Relaxed structures: F-43m GaP(110) on Pn-3m SiC2N4(110)

3 cells of GaP(110) on 1 of SiC2N4(110), with [1-1-2] along [001]; the film is strained by −0.2% and −0.2% in the plane and +0.2% along its normal. The learned potential PET-MAD placed the film on the substrate, for up to three pairs of terminations. DFT then relaxed up to 6 Å on each side of the interface, with the rest of the substrate held and the rest of the film rigid, and the same atoms of each slab alone.

The interface (16 C, 30 Ga, 32 N, 30 P and 8 Si atoms), relaxed in r2SCAN+rVV10:
116
Lattice="6.6394 0 0 0 9.3895 0 0 0 50.4" pbc="T T F"
N 1.834 4.974 6.601
C 1.459 5.056 7.717
N 1.134 5.14 8.942
N 4.663 1.501 9.824
C 5.068 2.673 9.939
N 5.552 3.739 10.01
Si 6.593 5.148 10.046
N 5.458 6.465 9.962
C 4.733 7.362 10.177
N 3.877 8.237 10.421
Si 3.689 0.442 10.575
N 2.428 1.003 11.476
N 0.524 5.235 11.636
C 1.696 0.453 12.3
C 1.457 4.982 12.362
N 0.966 0 13.108
N 2.354 4.695 13.108
Si 0 0 14.474
N 5.674 1.366 14.474
C 4.98 2.347 14.474
N 4.286 3.329 14.474
Si 3.32 4.695 14.474
N 4.286 6.061 14.474
C 4.98 7.042 14.474
N 5.674 8.024 14.474
N 0.966 0 15.84
N 2.354 4.695 15.84
C 1.66 0 16.821
C 1.66 4.695 16.821
N 2.354 0 17.803
N 0.966 4.695 17.803
Si 3.32 0 19.169
N 4.286 1.366 19.169
C 4.98 2.347 19.169
N 5.674 3.329 19.169
Si 0 4.695 19.169
N 5.674 6.061 19.169
C 4.98 7.042 19.169
N 4.286 8.024 19.169
N 2.345 0.017 20.539
N 0.989 4.706 20.512
C 1.578 9.148 21.422
C 1.465 4.745 21.617
N 0.827 8.866 22.324
N 1.93 4.817 22.724
N 3.96 2.998 23.087
N 5.287 0.98 23.157
C 4.635 2.006 23.161
Si 6.345 9.133 23.538
N 4.343 5.669 23.648
Si 3.171 4.37 23.815
C 4.943 6.689 23.82
N 5.605 7.705 24.03
N 0.677 0.286 24.946
C 1.949 0.524 25.022
N 3.075 0.754 25.231
Ga 2.734 4.345 26.231
P 2.514 6.71 26.236
P 4.942 3.51 26.304
P 6.564 0.09 26.576
Ga 4.468 1.304 26.594
Ga 0.418 7.202 26.898
P 1.438 3.448 28.162
Ga 1.288 1.12 28.343
Ga 5.806 4.052 28.35
Ga 3.429 7.284 28.303
P 3.472 0.252 28.416
P 5.626 6.401 28.459
P 0.181 0.26 30.249
Ga 2.427 4.131 30.214
Ga 4.609 1.046 30.31
P 4.658 3.369 30.285
P 2.401 6.495 30.272
Ga 0.193 7.287 30.295
P 3.517 0.242 32.197
Ga 1.302 1.022 32.197
P 1.304 3.371 32.197
Ga 5.729 4.152 32.197
P 5.731 6.501 32.197
Ga 3.516 7.282 32.197
P 0.198 0.242 34.123
Ga 4.622 1.022 34.123
P 4.624 3.371 34.123
Ga 2.409 4.152 34.123
P 2.411 6.501 34.123
Ga 0.196 7.282 34.123
P 3.517 0.242 36.049
Ga 1.302 1.022 36.049
P 1.304 3.371 36.049
Ga 5.729 4.152 36.049
P 5.731 6.501 36.049
Ga 3.516 7.282 36.049
P 0.198 0.242 37.975
Ga 4.622 1.022 37.974
P 4.624 3.371 37.975
Ga 2.409 4.152 37.974
P 2.411 6.501 37.975
Ga 0.196 7.282 37.974
P 3.535 0.255 39.913
Ga 1.314 1.032 39.874
P 1.322 3.385 39.913
Ga 5.74 4.162 39.874
P 5.748 6.514 39.913
Ga 3.527 7.292 39.874
P 0.196 0.243 41.803
P 4.622 3.373 41.803
P 2.409 6.503 41.803
Ga 4.619 1.024 41.893
Ga 2.406 4.154 41.893
Ga 0.193 7.283 41.893
Ga 1.614 1.241 43.345
Ga 6.04 4.371 43.345
Ga 3.827 7.501 43.345
P 3.649 0.334 43.952
P 1.436 3.463 43.952
P 5.862 6.593 43.952

The strained slab of F-43m GaP(110) alone (30 Ga and 30 P atoms), relaxed in r2SCAN+rVV10:
60
Lattice="6.6394 0 0 0 9.3895 0 0 0 32" pbc="T T F"
P 0.153 0.307 7.136
P 4.579 3.436 7.137
P 2.365 6.566 7.136
Ga 4.756 1.214 7.736
Ga 2.542 4.344 7.737
Ga 0.329 7.475 7.737
Ga 1.125 1 9.189
Ga 5.552 4.13 9.188
Ga 3.338 7.26 9.188
P 3.339 0.219 9.279
P 1.127 3.349 9.279
P 5.554 6.478 9.279
P 0.035 0.235 11.17
Ga 4.454 1.012 11.209
P 4.463 3.365 11.17
Ga 2.242 4.142 11.21
P 2.25 6.495 11.169
Ga 0.029 7.271 11.209
P 3.332 0.227 13.109
Ga 1.117 1.008 13.109
P 1.119 3.357 13.109
Ga 5.543 4.138 13.109
P 5.545 6.487 13.109
Ga 3.33 7.267 13.109
P 0.012 0.227 15.035
Ga 4.437 1.008 15.035
P 4.439 3.357 15.035
Ga 2.224 4.138 15.035
P 2.225 6.487 15.035
Ga 0.011 7.267 15.035
P 3.332 0.227 16.961
Ga 1.117 1.008 16.961
P 1.119 3.357 16.961
Ga 5.543 4.138 16.961
P 5.545 6.487 16.961
Ga 3.33 7.267 16.961
P 0.012 0.227 18.887
Ga 4.437 1.008 18.886
P 4.439 3.357 18.887
Ga 2.224 4.138 18.886
P 2.225 6.487 18.887
Ga 0.011 7.267 18.886
P 3.35 0.24 20.825
Ga 1.128 1.018 20.786
P 1.137 3.37 20.825
Ga 5.555 4.147 20.786
P 5.563 6.5 20.825
Ga 3.342 7.277 20.786
P 0.011 0.228 22.715
P 4.437 3.358 22.715
P 2.224 6.488 22.715
Ga 4.434 1.009 22.805
Ga 2.22 4.139 22.805
Ga 0.007 7.269 22.805
Ga 1.428 1.226 24.256
Ga 5.855 4.356 24.256
Ga 3.641 7.486 24.256
P 3.464 0.319 24.864
P 1.251 3.449 24.864
P 5.677 6.579 24.864
